Relaxed structures: Rh5Te8

In Rh5Te8, one Te atom in 16 (3-fold site) was replaced by P, Cl or Se. All runs used one cell of 26 atoms, in which the atoms and the lattice relaxed.

Rh5Te8 (P-3m1), relaxed in r2SCAN (VASP):
{"group": "P-3m1", "cell": {"a": 7.95, "c": 5.591}, "sites": [["Rh", "1a", 0, 0, 0], ["Rh", "1b", 0, 0, 0.5], ["Rh", "3e", 0, 0.5, 0], ["Te", "2d", "1/3", "2/3", 0.755], ["Te", "6i", 0.1692, 0.3385, 0.2434]]}

Rh5Te8 (P-3m1), relaxed in PBEsol (VASP):
{"group": "P-3m1", "cell": {"a": 7.893, "c": 5.443}, "sites": [["Rh", "1a", 0, 0, 0], ["Rh", "1b", 0, 0, 0.5], ["Rh", "3e", 0, 0.5, 0], ["Te", "2d", "1/3", "2/3", 0.2527], ["Te", "6i", 0.1703, 0.3407, 0.7524]]}

P substituting for Te (3-fold site) in Rh5Te8 (P-3m1), 1 in 16, relaxed in r2SCAN (VASP):
{"group": "P3m1", "cell": {"a": 7.911, "c": 11.278}, "sites": [["P", "1b", "1/3", "2/3", 0.0711], ["Rh", "1a", 0, 0, 0.252], ["Rh", "1a", 0, 0, 0.5004], ["Rh", "1a", 0, 0, 0.7483], ["Rh", "1a", 0, 0, 0.9998], ["Rh", "3d", 0.0008, 0.5004, 0.5043], ["Rh", "3d", 0.0141, 0.507, 0.0066], ["Te", "1b", "1/3", "2/3", 0.6253], ["Te", "1c", "2/3", "1/3", 0.3813], ["Te", "1c", "2/3", "1/3", 0.8854], ["Te", "3d", 0.1689, 0.3378, 0.8787], ["Te", "3d", 0.1721, 0.3442, 0.3763], ["Te", "3d", 0.3352, 0.1676, 0.1255], ["Te", "3d", 0.3358, 0.1679, 0.6208]]}

P substituting for Te (3-fold site) in Rh5Te8 (P-3m1), 1 in 16, relaxed in PBEsol (VASP):
{"group": "P3m1", "cell": {"a": 7.849, "c": 10.925}, "sites": [["P", "1b", "1/3", "2/3", 0.0831], ["Rh", "1a", 0, 0, 0.0004], ["Rh", "1a", 0, 0, 0.252], ["Rh", "1a", 0, 0, 0.4994], ["Rh", "1a", 0, 0, 0.7494], ["Rh", "3d", 0.0007, 0.5003, 0.5037], ["Rh", "3d", 0.012, 0.506, 0.0066], ["Te", "1b", "1/3", "2/3", 0.6298], ["Te", "1c", "2/3", "1/3", 0.3758], ["Te", "1c", "2/3", "1/3", 0.8794], ["Te", "3d", 0.1707, 0.3415, 0.8767], ["Te", "3d", 0.174, 0.3481, 0.3726], ["Te", "3d", 0.3383, 0.1691, 0.6233], ["Te", "3d", 0.3388, 0.1694, 0.1273]]}

Cl substituting for Te (3-fold site) in Rh5Te8 (P-3m1), 1 in 16, relaxed in r2SCAN (VASP):
{"group": "P3m1", "cell": {"a": 7.909, "c": 11.305}, "sites": [["Cl", "1b", "1/3", "2/3", 0.1064], ["Rh", "1a", 0, 0, 0.0021], ["Rh", "1a", 0, 0, 0.2506], ["Rh", "1a", 0, 0, 0.4997], ["Rh", "1a", 0, 0, 0.7515], ["Rh", "3d", 0.0001, 0.5, 0.5003], ["Rh", "3d", 0.5003, 0.0006, 0.9989], ["Te", "1b", "1/3", "2/3", 0.6217], ["Te", "1c", "2/3", "1/3", 0.379], ["Te", "1c", "2/3", "1/3", 0.889], ["Te", "3d", 0.1676, 0.3352, 0.8763], ["Te", "3d", 0.169, 0.3379, 0.3787], ["Te", "3d", 0.3384, 0.1692, 0.6216], ["Te", "3d", 0.3389, 0.1694, 0.1241]]}

Cl substituting for Te (3-fold site) in Rh5Te8 (P-3m1), 1 in 16, relaxed in PBEsol (VASP):
{"group": "P3m1", "cell": {"a": 7.861, "c": 10.974}, "sites": [["Cl", "1b", "1/3", "2/3", 0.1065], ["Rh", "1a", 0, 0, 0.0019], ["Rh", "1a", 0, 0, 0.2508], ["Rh", "1a", 0, 0, 0.5004], ["Rh", "1a", 0, 0, 0.7511], ["Rh", "3d", 0.0001, 0.5001, 0.5005], ["Rh", "3d", 0.0006, 0.5003, 0.9991], ["Te", "1b", "1/3", "2/3", 0.6259], ["Te", "1c", "2/3", "1/3", 0.3751], ["Te", "1c", "2/3", "1/3", 0.8848], ["Te", "3d", 0.1689, 0.3377, 0.8746], ["Te", "3d", 0.1697, 0.3395, 0.3771], ["Te", "3d", 0.3409, 0.1704, 0.624], ["Te", "3d", 0.3415, 0.1707, 0.1259]]}

Se substituting for Te (3-fold site) in Rh5Te8 (P-3m1), 1 in 16, relaxed in r2SCAN (VASP):
{"group": "P3m1", "cell": {"a": 7.92, "c": 11.206}, "sites": [["Rh", "1a", 0, 0, 0], ["Rh", "1a", 0, 0, 0.2492], ["Rh", "1a", 0, 0, 0.4997], ["Rh", "1a", 0, 0, 0.7504], ["Rh", "3d", 0.0002, 0.5001, 0.5003], ["Rh", "3d", 0.0052, 0.5026, 0.0018], ["Se", "1b", "1/3", "2/3", 0.109], ["Te", "1b", "1/3", "2/3", 0.623], ["Te", "1c", "2/3", "1/3", 0.3774], ["Te", "1c", "2/3", "1/3", 0.885], ["Te", "3d", 0.1694, 0.3389, 0.8782], ["Te", "3d", 0.1699, 0.3397, 0.3771], ["Te", "3d", 0.3379, 0.1689, 0.6214], ["Te", "3d", 0.3383, 0.1691, 0.1233]]}

Se substituting for Te (3-fold site) in Rh5Te8 (P-3m1), 1 in 16, relaxed in PBEsol (VASP):
{"group": "P3m1", "cell": {"a": 7.866, "c": 10.897}, "sites": [["Rh", "1a", 0, 0, 0.0001], ["Rh", "1a", 0, 0, 0.2498], ["Rh", "1a", 0, 0, 0.4996], ["Rh", "1a", 0, 0, 0.7502], ["Rh", "3d", 0.0002, 0.5001, 0.5003], ["Rh", "3d", 0.005, 0.5025, 0.0021], ["Se", "1b", "1/3", "2/3", 0.1124], ["Te", "1b", "1/3", "2/3", 0.627], ["Te", "1c", "2/3", "1/3", 0.3735], ["Te", "1c", "2/3", "1/3", 0.881], ["Te", "3d", 0.1705, 0.341, 0.8763], ["Te", "3d", 0.1712, 0.3424, 0.3746], ["Te", "3d", 0.34, 0.17, 0.6235], ["Te", "3d", 0.3409, 0.1705, 0.1254]]}
